Relaxed structures: amorphous As24Sb16Se60

A learned potential made each cell by melting and quenching, and DFT then relaxed it at 0 K.

A cell of the glass, with its volume free (As24Sb16Se60), relaxed in r2SCAN+rVV10:
100
Lattice="14.3031 0 0 0 14.3031 0 0 0 14.3031" pbc="T T T"
Se 11.943 10.155 0.193
Se 2.588 1.444 0.271
Sb 7.471 6.585 0.594
As 9.641 3.069 0.669
As 1.212 7.575 0.921
Se 6.174 1.958 0.961
Sb 1.9 3.892 0.95
Se 1.648 9.896 1.089
As 7.201 9.917 1.222
Se 13.93 12.978 1.245
Se 9.691 7.591 1.441
Se 11.546 4.251 1.611
Se 5.236 11.256 1.649
As 11.642 12.174 1.564
As 4.553 0.923 2.432
Se 8.586 11.445 2.431
Se 6.119 5.451 2.52
Se 2.48 6.594 2.707
As 8.451 0.29 2.976
As 4.775 7.431 2.958
Se 0.209 2.117 3.237
Se 12.364 7.529 3.204
Sb 10.536 5.657 3.551
Se 3.964 2.881 3.669
Se 2.49 13.268 3.825
Sb 14.298 13.271 3.84
Se 8.732 2.567 3.907
Se 13.6 10.76 4.084
Se 6.309 14.202 4.105
Sb 9.76 9.792 4.17
As 14.212 4.406 4.273
Se 7.936 7.998 4.293
Se 10.005 13.572 4.522
Sb 11.246 1.725 4.788
Se 14.081 7.361 4.817
Sb 2.09 1.736 5.142
Sb 2.813 10.244 5.105
Se 4.757 6.769 5.322
Se 12.08 4.435 5.486
Se 5.177 10.894 5.993
Se 1.325 4.127 6.136
Se 13.423 0.113 6.229
Sb 7.191 1.546 6.189
Se 2.83 7.772 6.205
Se 8.938 10.735 6.469
Se 6.764 4.118 6.568
Sb 13.278 10.786 6.643
Se 13.149 8.151 6.835
Sb 7.447 8.608 6.811
Se 4.673 1.313 7.134
Se 10.346 2.014 7.23
Se 1.516 11.243 7.151
As 4.666 3.668 7.705
Se 9.492 7.211 7.835
As 10.265 13.991 7.868
As 4.597 10.903 8.366
Se 7.966 13.427 8.5
Sb 13.744 0.56 8.85
As 3.12 8.924 8.996
Se 1.834 1.099 9.147
As 13.241 5.488 9.24
As 7.942 6.038 9.168
Se 6.718 10.375 9.384
Sb 7.523 2.435 9.587
Se 4.725 7.267 9.682
Se 13.746 12.332 9.795
Se 5.343 3.727 10.05
Se 9.331 4.28 9.984
Se 10.561 0.547 10.138
As 12.334 8.834 10.061
Sb 2.723 12.748 10.145
Se 1.112 5.924 10.176
Se 12.998 3.325 10.269
Se 5.021 13.986 10.42
Se 10.489 10.246 10.648
Se 11.713 6.646 10.841
As 8.628 13.542 10.848
As 5.816 8.871 11.11
Se 3.212 10.148 11.103
Sb 1.136 3.602 11.429
Se 7.772 7.264 11.37
As 12.286 12.756 11.67
Se 14.035 9.172 11.804
Se 7.611 1.173 11.895
Se 13.688 0.348 12.34
Se 2.524 13.155 12.742
Sb 9.694 8.858 12.761
As 4.898 13.699 12.785
Se 10.882 2.556 12.967
As 2.586 7.226 13.124
As 13.653 11.137 13.095
Se 3.398 4.939 13.248
Se 7.868 10.659 13.264
As 4.644 1.841 13.369
Se 8.393 4.581 13.566
Se 14.105 3.977 13.661
Se 4.591 8.081 14.122
As 12.375 1.132 14.223
As 3.766 10.366 14.2
Se 10.635 13.709 14.27

A cell of the glass, with its volume free (As24Sb16Se60), relaxed in r2SCAN+rVV10:
100
Lattice="14.3455 0 0 0 14.3455 0 0 0 14.3455" pbc="T T T"
Se 3.768 2.954 0.312
Se 4.317 13.633 0.344
As 11.542 4.815 0.426
Sb 11.912 8.681 0.593
Se 9.542 9.796 0.71
As 8.099 13.106 0.991
Se 2.687 10.209 1.145
Se 5.938 8.037 1.197
Se 13.333 12.483 1.51
Se 13.729 4.536 1.575
Se 7.247 0.925 1.664
Se 8.472 5.647 1.785
As 1.109 13.727 1.818
Se 2.938 6.291 1.923
As 5.441 5.737 1.956
Se 6.562 11.617 2.163
Se 10.905 2.368 2.425
Sb 8.501 8.231 2.504
Se 9.864 13.055 2.63
Se 0.03 8.926 2.91
Se 11.055 7.393 3.191
Se 0.346 1.117 3.283
Sb 4.512 8.686 3.591
Sb 8.819 1.174 3.69
As 13.114 5.192 3.775
Se 3.831 2.352 3.98
Se 7.094 3.494 4.018
As 9.458 5.61 4.011
As 1.733 11.331 4.071
As 11.112 3.732 4.32
Sb 12.54 10.152 4.317
Sb 8.134 11.525 4.284
Se 3.379 13.063 4.549
Se 5.959 6.808 4.818
Se 0.623 4 4.914
Sb 0.765 7.726 5.123
Se 14.1 12.135 5.146
Sb 2.062 0.872 5.221
Se 5.706 10.43 5.227
As 5.596 2.475 5.589
Se 7.135 13.635 5.571
Se 2.496 9.639 5.762
Se 9.251 8.575 5.87
As 3.69 6.046 6.349
Se 10.524 12.035 6.323
Se 12.986 8.594 6.382
Sb 6.75 8.46 6.837
Se 10.334 1.014 7.117
As 14.148 4.707 7.09
Se 4.78 4.09 7.252
Sb 8.805 3.145 7.382
As 8.803 13.457 7.362
As 9.864 10.042 7.674
Se 10.86 4.779 7.83
As 2.067 12.764 7.88
Se 1.603 6.07 7.953
Se 4.324 7.726 7.991
Se 0.131 2.595 8.22
Se 7.9 6.6 8.318
Se 7.612 10.654 8.257
Se 4.011 11.448 8.613
Sb 0.722 9.586 8.795
Se 2.946 0.357 9.13
As 6.092 1.896 9.274
Se 0.204 12.106 9.278
As 12.389 2.535 9.444
Se 6.757 13.971 9.689
Se 8.156 3.016 9.887
Se 13.045 8.412 9.906
Se 10.591 5.428 10.085
Sb 6.07 6.198 10.13
Se 10.844 12.241 10.142
As 4.461 13.18 10.245
As 3.224 3.668 10.439
Se 13.17 0.665 10.763
Se 5.699 8.679 10.837
Se 2.273 8.963 10.843
As 12.679 4.507 11.028
Se 9.769 8.948 11.029
As 10.867 0.117 11.178
Sb 0.567 7.051 11.213
Se 5.02 2.318 11.396
Se 1.322 2.83 11.673
Se 3.351 5.539 12.015
As 10.188 11.026 12.101
Se 7.789 5.943 12.175
Se 2.075 12.128 12.3
Sb 7.647 8.477 12.541
Se 12.503 10.444 12.802
As 2.787 0.042 12.945
Se 12.038 3.233 12.979
Se 11.415 6.761 13.261
As 13.195 12.777 13.5
Se 11.048 13.897 13.521
As 1.955 4.239 13.567
Sb 4.149 11.278 13.631
Se 0.358 7.441 13.849
Sb 2.88 7.916 14.219
Se 0.887 0.838 14.257
Se 5.617 4.327 14.303

A cell of the glass, with its volume free (As24Sb16Se60), relaxed in r2SCAN+rVV10:
100
Lattice="14.3313 0 0 0 14.3313 0 0 0 14.3313" pbc="T T T"
Se 10.218 9.512 0.194
Se 5.262 2.147 0.592
Se 13.82 9.927 0.711
Se 8.247 4.413 0.99
Sb 12.637 0.13 1.066
Se 8.612 0.45 1.225
Se 1.57 1.486 1.181
As 3.207 3.221 1.32
Se 6.619 7.96 1.437
As 6.637 13.387 1.421
Sb 12.329 3.913 1.478
Se 2.019 7.388 1.54
Se 7.665 11.274 1.592
Sb 6.004 5.501 1.792
As 2.255 10.828 1.81
As 11.772 8.873 2.013
Sb 10.271 12.736 2.008
Se 4.623 11.018 2.062
As 2.917 14.232 2.434
Se 1.206 12.661 3.067
Se 1.573 8.952 3.219
Se 12.909 1.603 3.253
Se 9.477 7.901 3.279
Se 11.906 10.804 3.388
Se 10.245 5.685 3.498
As 4.073 2.983 3.71
As 10.499 1.605 3.901
Se 13.879 5.335 3.868
Se 6.681 5.678 4.304
Se 10.393 13.627 4.498
Se 2.863 1.088 4.553
Se 2.85 4.858 4.643
Sb 4.714 11.118 4.677
Se 6.716 9.458 4.913
Se 6.319 13.175 4.932
As 5.295 7.487 5.039
Se 12.533 8.101 5.023
Se 7.219 2.05 5.238
As 11.954 5.787 5.338
As 10.338 8.965 5.343
As 0.761 3.943 5.43
Se 10.832 2.528 6.097
As 8.647 3.723 6.229
As 13.549 12.896 6.29
As 7.77 12.011 6.504
As 1.1 9.711 6.573
Se 9.464 7.208 6.816
Se 0.128 5.614 7.111
Se 14.006 0.783 7.237
Se 5.669 6.843 7.339
Se 1.223 12.002 7.333
As 3.241 6.886 7.387
Se 3.327 9.324 7.379
Se 11.744 11.878 7.532
Sb 6.261 1.478 7.611
Se 3.961 3.169 7.834
Se 8.553 13.845 7.936
Se 6.142 11.334 8.197
Se 14.164 8.66 8.334
Se 7.943 3.25 8.51
Sb 9.054 9.113 8.571
Se 12.248 3.263 9.108
As 12.726 0.919 9.291
As 0.116 4.43 9.267
As 2.009 2.015 9.548
Sb 13.025 10.668 9.468
Se 3.397 0.034 9.739
Se 2.797 6.458 9.676
As 7.137 12.945 9.76
Sb 4.596 4.512 9.982
Se 11.163 8.937 10.148
Se 8.146 7.278 10.16
Sb 1.554 12.739 10.583
Se 13.577 6.087 10.736
Se 3.677 11.087 10.678
As 5.991 8.168 10.827
Se 8.611 11.357 10.762
Se 0.075 1.078 11.048
Se 6.081 2.012 11.071
Se 9.518 0.545 11.314
Se 2.711 3.362 11.47
Se 9.184 4.257 11.572
Sb 12.557 4.147 12.317
Se 1.701 8.943 12.278
Se 5.539 6.375 12.442
Se 11.917 12.553 12.622
Se 6.51 9.678 12.663
Sb 4.399 0.871 12.773
Sb 8.106 2.203 12.775
Sb 12.202 10.002 12.904
Sb 9.2 12.847 12.916
As 3.131 10.81 13.004
Se 1.691 12.746 13.215
Se 6.067 13.188 13.308
Sb 8.872 6.089 13.42
Se 11.506 5.987 13.948
As 0.444 7.922 14.044
As 5.045 8.285 13.989
Se 11.263 2.049 14.202
Se 0.081 4.173 14.26

A cell of the glass, with its volume free (As24Sb16Se60), relaxed in r2SCAN+rVV10:
100
Lattice="14.3665 0 0 0 14.3665 0 0 0 14.3665" pbc="T T T"
As 4.366 4.502 0.028
Se 13.177 0.921 0.428
Se 9.676 11.335 0.384
Se 13.357 11.429 0.621
Sb 4.222 8.804 0.67
Se 9.473 2.341 0.918
Se 13.085 4.426 1.162
Se 6.362 3.79 1.259
Se 10.579 7.67 1.542
Se 1.995 6.527 1.675
Sb 1.251 11.966 1.826
Sb 13.731 6.855 1.939
As 6.739 12.697 2.003
Sb 12.237 13.342 2.01
Sb 8.39 9.227 2.301
Se 4.71 13.869 2.364
Sb 14.129 2.906 3.107
Se 2.335 3.259 3.181
Se 1.208 9.739 3.224
Se 8.372 13.914 3.353
Se 0.008 13.516 3.524
As 5.407 7.767 3.561
Se 6.538 10.885 3.639
Se 11.029 1.97 3.708
Se 4.81 5.474 3.747
Se 10.23 10.516 3.693
As 2.378 5.566 3.855
Sb 10.952 4.546 4.063
Se 7.686 7.311 4.08
Se 7.305 2.857 4.626
Se 13.478 4.757 4.848
Se 3.292 11.986 4.794
As 8.764 12.083 4.886
As 11.981 8.478 5.404
Se 11.013 13.32 5.4
As 1.486 10.565 5.463
As 4.899 9.056 5.717
Se 4.724 1.005 5.827
As 10.427 1.264 5.961
Se 2.617 8.478 6.171
As 7.094 1.09 6.267
Se 1.469 0.765 6.377
As 7.786 4.44 6.432
Se 9.867 7.913 6.47
Se 10.244 4.225 6.558
Se 12.431 10.546 6.559
Se 3.43 4.239 6.786
Sb 13.582 13.756 6.833
Se 13.533 7.352 6.948
Sb 3.834 13.211 7.048
Se 12.473 1.741 7.13
Se 6.118 11.914 7.104
Se 5.852 7.66 7.456
Se 7.28 2.761 8.085
Sb 2.728 2.181 8.184
As 1.941 5.582 8.161
As 10.855 6.857 8.403
As 13.455 9.32 8.407
Se 0.809 3.736 9.101
As 4.192 8.385 9.059
Se 8.917 13.798 9.094
As 10.322 11.738 9.21
Se 13.545 12.751 9.253
Se 8.685 6.331 9.415
Se 8.417 10.259 9.404
Sb 6.832 12.317 9.551
Se 11.433 8.839 9.727
Se 2.507 11.089 9.793
Se 11.495 3.968 9.854
Se 3.799 6.057 9.861
Sb 1.617 13.505 10.114
As 11.583 1.55 10.176
Se 0.035 6.92 10.398
As 9.191 4.22 10.542
Se 5.541 9.021 10.954
Se 4.528 0.225 11.178
Se 13.697 1.724 11.404
Se 10.957 11.801 11.557
As 3.234 2.09 11.909
Sb 2.25 6.974 11.924
Sb 4.208 11.073 11.941
Se 9.989 1.32 12
Se 5.085 3.694 12.205
Sb 13.47 5.544 12.438
As 8.85 10.996 12.43
Se 9.177 8.613 12.649
Se 1.096 13.162 12.621
As 13.218 14.096 12.699
Se 9.474 4.989 12.83
Se 1.527 4.659 12.862
As 10.863 3.03 13.459
Se 4.987 6.734 13.479
Se 2.394 9.908 13.477
Se 13.799 7.749 13.839
As 7.47 2.576 13.908
Se 7.072 0.112 13.998
Sb 4.511 13.864 14.024
As 10.961 9.246 14.167
Se 6.062 10.335 14.157
Se 3.081 1.632 14.303

A cell of the glass, with its volume free (As24Sb16Se60), relaxed in r2SCAN+rVV10:
100
Lattice="14.354 0 0 0 14.354 0 0 0 14.354" pbc="T T T"
Se 7.308 7.445 0.001
As 12.042 4.44 0.347
Sb 7.331 12.448 0.409
Sb 2.631 14.133 0.516
Se 0.195 0.762 0.605
As 11.154 13.329 0.551
Sb 4.48 6.705 0.814
Se 12.174 6.813 0.917
Se 1.89 5.978 1.517
As 4.118 10.595 1.606
Se 0.01 9.262 1.704
Se 9.024 2.604 1.824
Se 9.3 13.357 1.994
As 0.588 11.582 2.088
As 6.7 2.085 2.326
Se 13.393 4.079 2.341
As 0.518 2.208 2.458
Se 5.898 12.03 2.537
Se 2.747 2.644 2.702
Se 4.822 8.556 2.666
Se 5.901 4.31 2.84
Se 10.979 10.415 2.778
Se 12.122 0.393 3.397
Se 2.645 11.251 3.397
As 1.838 7.338 3.554
As 12.787 9.044 3.584
Se 7.98 8.787 4.179
As 9.31 4.967 4.426
Sb 3.391 0.118 4.64
As 10.2 1.258 4.629
As 13.954 1.344 4.606
Se 14.241 6.293 4.556
Se 0.853 13.697 4.574
Se 6.771 1.422 4.659
Se 3.491 5.961 4.831
As 6.67 10.599 5.106
Se 13.757 10.632 5.069
Sb 11.158 11.638 5.057
Se 8.287 12.398 5.106
Se 10.696 6.765 5.218
Se 10.93 3.417 5.425
Sb 5.668 3.728 5.371
Se 7.701 5.145 6.21
As 4.345 7.706 6.333
As 8.972 8.193 6.275
Se 2.916 1.866 6.509
Se 3.932 12.62 6.467
Se 10.627 0.089 6.71
Se 2.273 8.931 6.744
Sb 0.833 5.935 6.939
Se 10.682 9.829 6.911
Se 13.635 3.796 7.543
Se 6.826 10.21 7.48
Sb 8.71 1.902 7.872
Se 13.392 7.544 7.936
Sb 8.492 12.184 7.88
Se 0.515 13.602 8.038
Se 6.917 0.004 8.23
Se 4.127 6.365 8.342
Sb 3.074 14.234 8.261
As 12.259 1.198 9.037
Se 10.107 6.81 8.974
Se 7.162 3.879 9.064
As 0.855 3.208 9.321
Sb 2.359 8.088 9.259
Sb 12.619 5.849 9.732
Se 14.264 10.515 9.704
Se 4.489 9.683 9.847
Se 10.239 2.158 9.95
Se 11.964 13.334 10.001
Se 4.029 2.924 10.211
Se 3.554 11.784 10.339
As 14.33 12.911 10.282
Se 1.084 5.357 10.403
Se 6.78 7.057 10.491
Se 7.636 11.299 10.509
As 12.155 9.925 10.718
Se 13.689 2.07 10.836
As 6.343 2.797 10.981
Sb 5.919 13.08 10.966
Sb 9.262 7.521 11.259
Se 12.54 7.732 11.673
As 5.76 4.866 12.224
Sb 5.965 8.892 12.226
As 2.762 2.726 12.253
Se 9.517 5.145 12.345
Se 3.101 0.335 12.361
As 10.289 12.126 12.846
Se 12.36 10.91 12.923
Se 13.767 4.603 13.022
Se 3.632 7.968 13.079
Se 5.213 11.942 13.305
Se 7.384 0.327 13.387
Se 11.199 1.083 13.618
As 9.046 2.035 13.804
As 7.658 5.147 13.844
Se 4.401 3.621 13.862
Sb 0.04 7.007 13.901
Se 8.854 10.523 13.979
Se 1.536 11.835 14.216

A cell of the glass, with its volume free (As24Sb16Se60), relaxed in r2SCAN+rVV10:
100
Lattice="14.3322 0 0 0 14.3322 0 0 0 14.3322" pbc="T T T"
Se 3.948 7.343 0.083
As 7.51 4.975 0.339
Sb 2.009 5.448 0.351
As 10.407 8.701 0.422
Se 1.93 1.045 0.461
As 10.938 3.295 0.678
Se 4.06 3.829 0.73
Sb 3.914 10.21 0.737
Se 4.678 12.767 0.72
Sb 13.269 10.612 0.756
As 7.037 12.413 1.065
Sb 14.177 3.171 1.297
Se 12.594 8.152 1.337
As 0.524 13.758 1.637
Se 7.07 6.879 1.701
Se 7.62 3.069 1.765
Se 13.105 0.988 2.239
Se 12.164 4.511 2.363
Se 1.79 9.911 2.368
Se 9.398 9.545 2.463
Sb 3.282 1.445 2.698
Se 12.212 11.963 2.746
Se 7.224 13.933 2.922
Se 3.768 5.826 2.991
As 9.074 7.234 3.08
Se 5.422 9.587 3.109
Se 1.9 13.702 3.623
Se 1.507 2.873 4.023
Sb 6.917 4.318 4.014
Se 0.373 6.413 3.988
Sb 3.133 8.734 4.276
Sb 4.869 11.927 4.349
As 8.611 12.517 4.421
As 12.555 10.316 4.487
As 2.259 5.131 4.681
Se 6.025 1.961 4.88
Se 9.367 4.098 4.863
Se 7.902 7.68 5.105
Se 11.486 7.177 5.404
Se 11.591 14.25 5.447
Se 12.726 3.422 5.494
As 9.236 0.218 5.832
Se 10.542 10.642 5.816
Se 6.91 11.66 5.906
Se 3.316 10.721 6.039
Se 13.9 11.613 6.049
Sb 13.429 5.776 6.381
Sb 9.46 6.067 6.58
Se 5.502 5.053 6.669
Sb 0.606 0.592 7.02
As 11.796 12.395 7.032
Sb 5.89 2.577 7.405
Se 3.065 0.012 7.655
As 12.318 2.764 7.772
Se 8.98 13.43 7.949
Se 8.483 2.836 8.015
Se 4.893 7.966 8.245
As 1.293 8.531 8.321
Se 13.251 8.527 8.396
Se 0.411 2.76 8.479
Se 11.753 4.895 8.611
Se 8.348 9.228 8.571
As 6.303 6.028 8.758
Se 13.933 13.369 8.928
Se 5.464 11.598 8.956
As 8.558 0.969 9.527
As 3.092 1.406 9.643
As 6.211 9.439 9.637
Se 1.985 6.662 9.721
Se 11.097 11.041 9.825
Se 4.859 4.456 9.901
Se 1.71 10.375 9.88
Se 5.279 0.711 10.367
Se 10.693 1.571 10.555
As 12.774 9.519 10.574
As 14.025 0.661 10.736
Sb 9.286 9.387 11.023
Se 11.216 7.695 11.092
As 0.201 6.034 11.244
Sb 5.021 12.606 11.334
Se 1.958 0.19 11.39
Sb 9.446 4.946 11.465
Se 7.742 6.848 11.644
As 2.214 9.135 11.835
Se 7.604 12.696 11.851
Sb 10.719 13.63 11.941
Se 7.73 3.042 11.953
As 5.761 4.412 12.174
Se 1.743 4.454 12.23
As 4.52 7.912 12.189
Se 13.243 13.533 12.563
Se 0.372 7.945 12.821
Se 5.739 9.784 12.909
Se 4.443 2.556 13.037
Se 2.165 11.045 13.184
Se 12.723 3.288 13.372
Se 11.037 10.76 13.684
As 7.509 14.227 13.743
Se 9.929 5.379 14.153
Se 9.835 0.112 14.286
